Relaxed surfaces of Ga2GeTe (I-42d)

Miller indices refer to the conventional cell with roughly a = 6.0 Å, c = 12.1 Å. A slab's termination, or an adsorbate's site, needn't be the most stable one. Unless it was free, the lattice is the bulk crystal's, which may come from another functional.

A (110) slab with H added as an adsorbate (Ga8Ge4HTe4, net moment 1 μB), relaxed in r2SCAN+rVV10 with the first 8 atoms held:
17
Lattice="7.2722 0 0 -2.4296 6.8543 0 0 0 20.927" pbc="T T F"
Ge 6.105 3.252 5.613
Te 3.597 0.096 5.937
Ga -1.029 5.533 6.475
Ga 3.933 2.722 6.624
Ga 0.006 2.791 7.77
Te 7.169 0.064 8.218
Ge 2.293 3.552 8.189
Ga 2.154 5.987 8.271
Ge 3.486 0.131 10.227
Ga 3.356 2.577 10.179
Te 5.971 3.452 10.19
Ga -1.202 6.138 10.528
Ga 2.551 6.018 11.856
Ge 7.122 0.135 12.357
Ga -0.093 2.58 12.479
Te 2.445 3.469 12.549
H -0.843 3.369 13.588

A (110) slab with H added as an adsorbate (Ga8Ge4HTe4, net moment 1 μB), relaxed in r2SCAN+rVV10 with the first 8 atoms held:
17
Lattice="7.2722 0 0 -2.4296 6.8543 0 0 0 20.927" pbc="T T F"
Ge 6.105 3.252 5.613
Te 3.597 0.096 5.937
Ga -1.029 5.533 6.475
Ga 3.933 2.722 6.624
Ga 0.006 2.791 7.77
Te 7.169 0.064 8.218
Ge 2.293 3.552 8.189
Ga 2.154 5.987 8.271
Ga 3.336 2.543 10.169
Te 5.929 3.532 10.188
Ge 3.6 0.119 10.258
Ga -1.143 6.251 10.538
Ga 0.169 2.226 11.946
Ga 2.14 6.17 12.351
Ge 4.559 6.762 12.365
Te 2.383 3.455 12.533
H 1.431 6.509 13.695

A (110) slab with H added as an adsorbate (Ga8Ge4HTe4, net moment 1 μB), relaxed in r2SCAN+rVV10 with the first 8 atoms held:
17
Lattice="7.2722 0 0 -2.4296 6.8543 0 0 0 20.927" pbc="T T F"
Ge 6.105 3.252 5.613
Te 3.597 0.096 5.937
Ga -1.029 5.533 6.475
Ga 3.933 2.722 6.624
Ga 0.006 2.791 7.77
Te 7.169 0.064 8.218
Ge 2.293 3.552 8.189
Ga 2.154 5.987 8.271
Ge 3.503 0.141 10.233
Ga 3.367 2.586 10.177
Te 5.992 3.447 10.189
Ga -1.187 6.153 10.491
Ga 2.562 6.02 11.85
Ge 7.146 0.108 12.364
Ga -0.092 2.577 12.496
Te 2.472 3.483 12.563
H -1.926 6.319 13.614

A (110) slab with H added as an adsorbate (Ga8Ge4HTe4), relaxed in r2SCAN+rVV10 with the first 8 atoms held:
17
Lattice="7.2722 0 0 -2.4296 6.8543 0 0 0 20.927" pbc="T T F"
Ge 6.105 3.252 5.613
Te 3.597 0.096 5.937
Ga -1.029 5.533 6.475
Ga 3.933 2.722 6.624
Ga 0.006 2.791 7.77
Te 7.169 0.064 8.218
Ge 2.293 3.552 8.189
Ga 2.154 5.987 8.271
Ga 3.469 2.594 10.144
Ge 3.567 0.162 10.245
Te -1.251 3.586 10.209
Ga -1.211 6.457 10.606
Ga 0.479 2.002 11.434
Ga 2.661 5.986 11.816
Te 2.447 3.421 12.534
H -0.323 1.285 12.893
Ge 4.844 6.468 12.868
